Relaxed surfaces of Sc6Mn3Ni7Ga2 (C2/m)

Miller indices refer to the conventional cell with roughly a = 8.6 Å, b = 5.1 Å, c = 12.2 Å, beta = 90.4°. A slab's termination, or an adsorbate's site, needn't be the most stable one. Unless it was free, the lattice is the bulk crystal's, which may come from another functional.

A (001) slab (4 Ga, 6 Mn, 14 Ni and 12 Sc atoms, net moment 0.1 μB), relaxed in r2SCAN with the first 20 atoms held:
36
Lattice="4.9314 0 0 2.32 4.3516 0 0 0 37.9269" pbc="T T F"
Sc 2.423 1.454 12.968
Ni 4.841 2.905 13.535
Sc 0.022 0.013 13.972
Mn 2.466 0 15.592
Mn 1.16 2.176 15.592
Mn 3.626 2.176 15.592
Sc 7.229 4.338 17.212
Ni 2.411 1.447 17.65
Sc 4.829 2.898 18.217
Ga 1.272 0.763 19.71
Ni 3.733 0.757 19.711
Ni 2.424 2.938 19.711
Sc 4.938 2.964 21.243
Ni 0.126 0.075 21.722
Sc 2.564 1.539 22.201
Ni 5.078 1.565 23.734
Ni 3.77 3.745 23.734
Ga 6.231 3.739 23.735
Sc 2.674 1.605 25.228
Ni 5.092 3.056 25.795
Ga 1.004 0.602 7.403
Ni 3.437 0.632 7.668
Ni 2.174 2.736 7.668
Sc 4.719 2.832 8.78
Ni 7.181 4.309 9.489
Sc 2.341 1.405 9.956
Ni 4.83 1.41 11.468
Ni 3.516 3.599 11.468
Ga 5.96 3.577 11.474
Sc 0.275 0.165 26.229
Mn 2.73 0.148 27.859
Mn 1.415 2.34 27.859
Mn 3.882 2.329 27.859
Sc 0.249 0.149 29.379
Ni 2.623 1.574 29.863
Sc 5.053 3.033 30.469

A (001) slab (8 Ga, 12 Mn, 28 Ni and 24 Sc atoms, net moment 0.6 μB), relaxed in r2SCAN with the first 46 atoms held:
72
Lattice="4.9314 0 0 0.2914 8.7033 0 0 0 39.4201" pbc="T T F"
Ni 5.022 2.905 12.132
Ni 2.702 7.257 12.132
Sc 2.509 1.454 12.699
Sc 5.12 5.805 12.699
Ni 0.104 1.414 14.193
Ni 1.413 3.594 14.193
Ga 3.883 3.588 14.192
Ni 2.716 5.766 14.193
Ga 1.563 7.94 14.192
Ni 4.024 7.946 14.193
Sc 2.618 1.388 15.726
Sc 0.298 5.74 15.726
Ni 2.737 4.276 16.205
Ni 0.417 8.628 16.205
Sc 0.244 2.813 16.684
Sc 2.856 7.164 16.684
Ni 1.45 0.606 18.216
Ga 3.911 0.612 18.217
Ni 2.758 2.787 18.216
Ga 1.591 4.964 18.217
Ni 4.061 4.958 18.216
Ni 0.438 7.138 18.216
Sc 0.354 2.747 19.71
Sc 2.965 7.099 19.71
Ni 2.772 1.296 20.277
Ni 0.452 5.648 20.277
Sc 2.885 4.187 20.714
Sc 0.565 8.539 20.714
Mn 1.557 2.025 22.335
Mn 4.023 2.025 22.335
Mn 0.397 4.201 22.335
Mn 1.703 6.377 22.335
Mn 4.168 6.377 22.335
Mn 3.008 8.552 22.335
Sc 2.84 4.214 23.955
Sc 0.52 8.566 23.955
Ni 0.342 2.754 24.392
Ni 2.953 7.106 24.392
Sc 2.76 1.303 24.959
Sc 0.44 5.655 24.959
Ni 0.356 1.263 26.453
Ni 1.664 3.444 26.453
Ga 4.134 3.438 26.452
Ni 2.967 5.615 26.453
Ga 1.814 7.789 26.452
Ni 4.275 7.795 26.453
Sc 2.758 7.214 7.486
Ni 2.536 1.211 8.139
Ni 0.238 6.033 8.068
Sc 0.014 0.189 8.428
Sc 2.667 4.158 8.399
Mn 0.153 4.367 10.026
Mn 1.463 6.532 10.042
Mn 3.912 6.534 10.039
Mn 1.298 2.195 10.086
Mn 3.76 2.189 10.122
Mn 2.763 8.682 10.109
Sc 2.589 4.377 11.648
Sc 4.911 0.005 11.686
Sc 2.874 1.2 27.971
Sc 0.522 5.65 27.985
Ni 2.971 4.144 28.465
Ni 0.611 8.502 28.457
Sc 0.521 2.681 28.878
Sc 3.056 7.039 29.197
Ni 1.621 0.649 30.331
Ni 4.414 4.724 30.34
Ni 0.637 6.946 30.28
Ga 4.106 0.5 30.518
Ni 2.999 2.665 30.465
Ga 1.888 4.834 30.562
Sc 0.455 2.709 31.775
